Relaxed structures: P63/mmc Lu(0001) on P-3m1 NiTe2(0001)

9 cells of Lu(0001) on 7 of NiTe2(0001), with [2-1-10] along [5-4-10]; the film is strained by −3.0% and −3.0% in the plane and +1.9% along its normal. The learned potential PET-MAD placed the film on the substrate, for up to three pairs of terminations. DFT then relaxed up to 6 Å on each side of the interface, with the rest of the substrate held and the rest of the film rigid, and the same atoms of each slab alone.

The interface (Lu45Ni21Te42), relaxed in r2SCAN+rVV10:
108
Lattice="-1.9245 10.0001 0 -7.6981 -6.6667 0 0 0 40.32" pbc="T T F"
Te -7.698 -2.228 6.814
Te -3.849 -2.228 6.814
Te -5.774 1.106 6.814
Te -1.925 1.106 6.814
Te -7.698 4.439 6.814
Te -3.849 4.439 6.814
Te -1.925 7.772 6.814
Ni -5.773 -3.341 8.141
Ni -7.697 -0.007 8.141
Ni -3.848 -0.007 8.141
Ni -5.773 3.326 8.141
Ni -1.924 3.326 8.141
Ni -3.848 6.659 8.141
Ni -1.924 9.993 8.141
Te -7.699 -4.45 9.42
Te -5.775 -1.116 9.42
Te -1.926 -1.116 9.42
Te -7.699 2.217 9.42
Te -3.85 2.217 9.42
Te -5.775 5.55 9.42
Te -1.926 5.55 9.42
Te -7.698 -2.222 12.154
Te -3.849 -2.222 12.154
Te -5.773 1.111 12.154
Te -1.924 1.111 12.154
Te -7.698 4.444 12.154
Te -3.849 4.444 12.154
Te -1.925 7.778 12.154
Ni -5.773 -3.333 13.456
Ni -7.698 0 13.456
Ni -3.849 0 13.456
Ni 0 0 13.456
Ni -5.773 3.333 13.456
Ni -1.925 3.333 13.456
Ni -3.849 6.667 13.456
Te -7.698 -4.445 14.758
Te -5.774 -1.111 14.758
Te -1.924 -1.111 14.758
Te -7.698 2.222 14.758
Te -3.849 2.222 14.758
Te -5.773 5.556 14.758
Te -1.924 5.556 14.758
Te -3.885 -2.266 17.387
Te -7.746 -2.212 17.381
Te -5.772 1.099 17.415
Te -1.893 1.064 17.374
Te -3.794 4.419 17.382
Te -7.659 4.483 17.365
Te -1.949 7.821 17.39
Ni -3.853 6.646 18.646
Ni -7.687 -6.632 18.669
Ni -5.811 -3.36 18.677
Ni -7.721 0.033 18.697
Ni -3.864 -0.047 18.686
Ni -5.728 3.314 18.691
Ni -1.887 3.308 18.686
Te -2.094 -1.19 20.139
Te -3.722 2.086 20.142
Te -7.677 2.372 20.143
Te -5.668 5.427 20.118
Te -1.892 5.679 20.119
Te -7.696 -4.47 20.243
Te -5.94 -1.187 20.156
Lu -4.255 -0.251 22.288
Lu -7.711 0.459 22.291
Lu -5.359 3.098 22.284
Lu -7.004 -2.647 22.609
Lu -1.916 1.929 22.599
Lu -8.407 4.049 22.618
Lu -2.703 5.132 22.817
Lu -5.746 6.43 22.804
Lu -3.097 8.43 22.82
Lu -5.771 1.103 25.133
Lu -5.136 -2.151 25.342
Lu -8.355 -1.134 25.315
Lu -2.539 -0.01 25.317
Lu -3.272 3.277 25.339
Lu -6.415 4.463 25.319
Lu -7.697 -4.451 25.361
Lu -8.9 2.194 25.355
Lu -3.843 6.665 25.473
Lu -7.057 -2.601 28.082
Lu -4.491 -0.379 28.082
Lu -7.699 0.732 28.082
Lu -1.925 1.843 28.082
Lu -5.133 2.955 28.082
Lu -8.34 4.066 28.082
Lu -2.567 5.177 28.082
Lu -5.774 6.288 28.082
Lu -3.208 8.51 28.082
Lu -7.701 -4.452 30.856
Lu -5.135 -2.23 30.856
Lu -8.343 -1.119 30.856
Lu -2.569 -0.008 30.856
Lu -5.777 1.103 30.856
Lu -8.984 2.215 30.856
Lu -3.211 3.326 30.856
Lu -6.418 4.437 30.856
Lu -3.852 6.659 30.856
Lu -7.071 -2.616 33.541
Lu -4.505 -0.394 33.541
Lu -7.712 0.717 33.541
Lu -1.939 1.829 33.541
Lu -5.146 2.94 33.541
Lu -8.354 4.051 33.541
Lu -2.58 5.162 33.541
Lu -5.788 6.273 33.541
Lu -3.222 8.495 33.541

The strained slab of P63/mmc Lu(0001) alone (Lu45), relaxed in r2SCAN+rVV10:
45
Lattice="-1.9245 10.0001 0 -7.6981 -6.6667 0 0 0 24" pbc="T T F"
Lu -7.035 -2.563 6.433
Lu -4.469 -0.34 6.433
Lu -7.677 0.771 6.433
Lu -1.903 1.882 6.433
Lu -5.111 2.993 6.433
Lu -8.318 4.104 6.433
Lu -2.545 5.215 6.433
Lu -5.752 6.326 6.433
Lu -3.186 8.549 6.433
Lu -7.684 -4.437 9.211
Lu -5.118 -2.215 9.211
Lu -8.325 -1.104 9.211
Lu -2.552 0.007 9.211
Lu -5.759 1.118 9.211
Lu -8.967 2.23 9.211
Lu -3.193 3.341 9.211
Lu -6.401 4.452 9.211
Lu -3.835 6.674 9.211
Lu -7.044 -2.591 12.004
Lu -4.478 -0.369 12.004
Lu -7.685 0.742 12.004
Lu -1.912 1.853 12.004
Lu -5.119 2.964 12.004
Lu -8.327 4.076 12.004
Lu -2.553 5.187 12.004
Lu -5.761 6.298 12.004
Lu -3.195 8.52 12.004
Lu -7.687 -4.442 14.778
Lu -5.122 -2.22 14.778
Lu -8.329 -1.109 14.778
Lu -2.555 0.002 14.778
Lu -5.763 1.113 14.778
Lu -8.97 2.224 14.778
Lu -3.197 3.336 14.778
Lu -6.404 4.447 14.778
Lu -3.838 6.669 14.778
Lu -7.057 -2.606 17.462
Lu -4.491 -0.384 17.462
Lu -7.698 0.727 17.462
Lu -1.925 1.838 17.462
Lu -5.132 2.95 17.462
Lu -8.34 4.061 17.462
Lu -2.566 5.172 17.462
Lu -5.774 6.283 17.462
Lu -3.208 8.505 17.462
